Relaxed structures: Al0.375Ga0.625N/In0.125Ga0.875N on Al0.0625Ga0.9375N(0001)

Each layer is strained to the substrate's lattice, and an alloy is one quasirandom cell.

Bulk In0.125Ga0.875N, strained in its (0001) plane (In0.125Ga0.875N), relaxed in r2SCAN+rVV10:
{"group": "Cm", "cell": {"a": 11.005, "b": 6.354, "c": 10.591, "beta": 90.0}, "sites": [["Ga", "2a", 0.164, 0, 0.6294], ["Ga", "2a", 0.1659, 0.5, 0.1245], ["Ga", "2a", 0.167, 0.5, 0.6245], ["Ga", "2a", 0.3324, 0.5, 0.8758], ["Ga", "2a", 0.3344, 0.5, 0.3727], ["Ga", "2a", 0.3346, 0, 0.872], ["Ga", "4b", 0.082, 0.2513, 0.3787], ["Ga", "4b", 0.0831, 0.2532, 0.8727], ["Ga", "4b", 0.4165, 0.2538, 0.6299], ["Ga", "4b", 0.418, 0.2507, 0.1206], ["In", "2a", 0.1659, 0, 0.1257], ["In", "2a", 0.3371, 0, 0.3824], ["N", "2a", 0.1578, 0, 0.3237], ["N", "2a", 0.1657, 0, 0.8146], ["N", "2a", 0.1663, 0.5, 0.3123], ["N", "2a", 0.1676, 0.5, 0.8087], ["N", "2a", 0.3323, 0.5, 0.0607], ["N", "2a", 0.3331, 0, 0.5812], ["N", "2a", 0.3334, 0.5, 0.5598], ["N", "2a", 0.3432, 0, 0.0558], ["N", "4b", 0.0795, 0.266, 0.0546], ["N", "4b", 0.0819, 0.2509, 0.5642], ["N", "4b", 0.4165, 0.253, 0.813], ["N", "4b", 0.4222, 0.2642, 0.3047]]}

A superlattice of the two layers (8 Al, 36 Ga, 4 In and 48 N atoms), relaxed in r2SCAN:
96
Lattice="6.354 0 0 -3.177 5.5027 0 0 0 31.1548" pbc="T T T"
N 1.558 0.92 0.641
N 4.798 0.921 0.636
N 3.179 3.667 0.578
N 0.001 3.624 0.796
Ga 3.18 1.831 1.243
Al 0 1.812 1.281
Ga -1.603 4.58 1.3
Ga 1.606 4.582 1.295
N 3.181 1.832 3.19
N -0.001 1.855 3.177
N -1.563 4.558 3.244
N 1.566 4.56 3.234
Ga 1.587 0.915 3.822
Ga 4.77 0.911 3.833
Al 0.005 3.652 3.813
Ga 3.176 3.659 3.853
N 0.039 3.681 5.717
N 1.594 0.917 5.757
N 4.765 0.876 5.777
N 3.144 3.68 5.795
Ga 0.001 1.836 6.376
Ga 3.181 1.827 6.404
Ga -1.577 4.58 6.375
Al 1.583 4.581 6.375
N 0.001 1.796 8.317
N -1.616 4.608 8.322
N 1.618 4.608 8.267
N 3.177 1.83 8.357
Al 1.584 0.919 8.909
Al 4.771 0.912 8.899
Ga 0.006 3.668 8.906
Al 3.172 3.675 8.879
N 1.546 0.941 10.794
N 4.806 0.938 10.788
N 0.002 3.632 10.841
N 3.173 3.68 10.755
Al -0.002 1.836 11.434
Ga 3.177 1.844 11.393
Ga -1.597 4.59 11.422
Ga 1.594 4.591 11.429
N -0.002 1.882 13.337
N 3.176 1.852 13.326
N -1.565 4.57 13.365
N 1.561 4.571 13.369
Ga 1.599 0.923 13.957
Ga 4.751 0.924 13.96
Al -0.002 3.687 13.962
Ga 3.176 3.672 13.994
N -0.002 3.783 15.845
N 1.683 0.882 15.883
N 4.667 0.882 15.885
N 3.175 3.666 15.95
In -0.002 1.843 16.618
Ga 3.175 1.832 16.606
Ga -1.589 4.605 16.561
Ga 1.586 4.604 16.561
N -1.678 4.647 18.51
N 1.674 4.647 18.51
N 3.175 1.832 18.593
N -0.002 1.74 18.713
Ga 3.175 3.683 19.218
Ga 1.596 0.904 19.282
Ga 4.755 0.904 19.282
In -0.002 3.711 19.324
N 1.593 0.901 21.247
N 4.759 0.901 21.247
N 3.176 3.669 21.198
N -0.001 3.665 21.428
Ga -0.001 1.805 21.925
Ga 3.176 1.838 21.874
Ga -1.615 4.582 21.931
Ga 1.613 4.582 21.931
N 3.177 1.845 23.823
N 0 1.822 23.886
N -1.609 4.582 23.869
N 1.608 4.582 23.869
Ga 1.609 0.913 24.487
Ga 4.744 0.913 24.487
Ga 0 3.683 24.48
Ga 3.177 3.656 24.526
N 1.693 0.873 26.412
N 4.661 0.873 26.412
N 0 3.779 26.427
N 3.177 3.657 26.483
In 0 1.824 27.141
Ga 3.177 1.824 27.147
Ga -1.593 4.602 27.103
Ga 1.593 4.601 27.103
N 3.177 1.827 29.135
N -1.68 4.65 29.051
N 1.681 4.649 29.051
N 0.001 1.735 29.236
Ga 1.593 0.904 29.826
Ga 4.762 0.905 29.823
In 0 3.707 29.845
Ga 3.178 3.68 29.756

A superlattice of the two layers (8 Al, 37 Ga, 3 In and 48 N atoms), relaxed in r2SCAN:
96
Lattice="6.354 0 0 -3.177 5.5027 0 0 0 31.1548" pbc="T T T"
N 3.182 1.832 0.612
N -0.001 1.857 0.655
N -1.563 4.558 0.667
N 1.567 4.561 0.658
Ga 1.593 0.912 1.262
Ga 4.765 0.908 1.273
Al 0.005 3.661 1.254
Ga 3.176 3.658 1.285
N 1.597 0.915 3.2
N 4.764 0.874 3.222
N 0.039 3.684 3.162
N 3.145 3.679 3.233
Ga 0.002 1.835 3.821
Ga -1.578 4.579 3.825
Al 1.585 4.58 3.822
Ga 3.181 1.828 3.852
N 1.621 4.604 5.718
N 0.003 1.794 5.767
N 3.178 1.829 5.809
N -1.617 4.605 5.776
Al 3.173 3.672 6.341
Al 1.586 0.916 6.365
Al 4.772 0.91 6.351
Ga 0.007 3.667 6.359
N 4.806 0.933 8.243
N 3.175 3.676 8.224
N 1.549 0.936 8.254
N 0.003 3.629 8.297
Al -0.001 1.832 8.888
Ga 3.18 1.836 8.862
Ga -1.591 4.586 8.894
Ga 1.591 4.589 8.895
N 3.179 1.837 10.803
N -0.004 1.877 10.787
N -1.555 4.564 10.846
N 1.553 4.568 10.84
Ga 1.585 0.925 11.43
Ga 4.767 0.922 11.442
Al 0.002 3.664 11.449
Ga 3.174 3.667 11.452
N 1.593 0.927 13.37
N 4.759 0.886 13.389
N 0.035 3.687 13.359
N 3.141 3.681 13.395
Ga -0.003 1.827 13.997
Ga 3.177 1.836 14.032
Ga -1.597 4.593 13.992
Al 1.595 4.593 13.987
N -0.003 1.733 15.929
N -1.679 4.641 15.926
N 1.674 4.641 15.864
N 3.174 1.835 15.997
Ga 1.576 0.915 16.629
Ga 4.772 0.905 16.616
Ga 3.166 3.686 16.608
In 0.006 3.677 16.664
N 1.58 0.917 18.6
N 4.768 0.913 18.592
N 3.17 3.677 18.578
N -0.002 3.67 18.776
Ga 3.175 1.841 19.228
Ga -0.004 1.816 19.299
Ga -1.614 4.594 19.285
Ga 1.607 4.595 19.291
N 3.176 1.848 21.185
N -1.608 4.59 21.23
N 1.604 4.591 21.234
N -0.002 1.83 21.259
Ga 1.609 0.919 21.858
Ga 4.742 0.92 21.861
Ga -0.002 3.69 21.853
Ga 3.176 3.663 21.888
N 1.692 0.876 23.788
N 4.662 0.876 23.79
N -0.001 3.78 23.803
N 3.177 3.659 23.851
In 0.001 1.827 24.528
Ga 3.177 1.828 24.526
Ga -1.594 4.602 24.481
Ga 1.594 4.602 24.481
N -1.68 4.646 26.433
N 1.682 4.645 26.433
N 3.177 1.83 26.517
N 0.001 1.734 26.63
Ga 3.178 3.68 27.15
Ga 1.597 0.901 27.209
Ga 4.759 0.901 27.206
In 0.001 3.708 27.237
N 3.179 3.666 29.14
N 1.596 0.897 29.179
N 4.761 0.897 29.175
N 0.001 3.664 29.342
Ga 3.18 1.831 29.81
Ga 0 1.806 29.85
Ga -1.606 4.579 29.87
Ga 1.609 4.58 29.866
